Relaxed surfaces of VB2 (P6/mmm)

Miller indices refer to the conventional cell with roughly a = 3.0 Å, c = 3.1 Å. A slab's termination, or an adsorbate's site, needn't be the most stable one. Unless it was free, the lattice is the bulk crystal's, which may come from another functional.

A (10-11) slab with O added as an adsorbate (B30OV15), relaxed in RPBE with the first 24 atoms held:
46
Lattice="4.5176 4.0111 0 -4.5176 4.0111 0 0 0 23.1466" pbc="T T F"
B -3.012 4.615 6.07
B 0 4.615 6.07
B 3.012 4.615 6.07
V 0 2.264 6.476
B -1.506 3.984 6.453
B 1.506 3.984 6.453
V -1.506 6.275 6.476
V 1.506 6.275 6.476
B 0 7.995 6.453
B -1.506 2.922 7.984
B 1.506 2.922 7.984
B 0 6.933 7.984
V -3.012 4.631 8.366
V 0 4.631 8.366
V 3.012 4.631 8.366
B 0 2.344 8.666
B -1.506 6.355 8.666
B 1.506 6.355 8.666
B 0 1.214 9.996
B -1.506 5.225 9.996
B 1.506 5.225 9.996
V -1.506 2.934 10.323
V 1.506 2.934 10.323
V 0 6.945 10.323
B -3.012 4.656 10.646
B 0.003 4.657 10.653
B 3.008 4.657 10.653
B -3.012 3.531 11.974
B 0.001 3.527 11.985
B 3.011 3.527 11.985
V -0.009 1.24 12.277
V -1.496 5.251 12.277
V 1.506 5.257 12.303
B -1.513 2.949 12.648
B 0.007 6.96 12.648
B 1.506 2.953 12.671
B 1.506 1.822 14.121
B -1.484 1.923 14.113
B -0.022 5.934 14.113
V -3.012 3.603 14.17
V 0.032 3.606 14.21
V 2.979 3.606 14.21
B -0.007 1.246 14.58
B -1.499 5.257 14.58
B 1.506 5.395 14.763
O 1.506 4.225 15.544
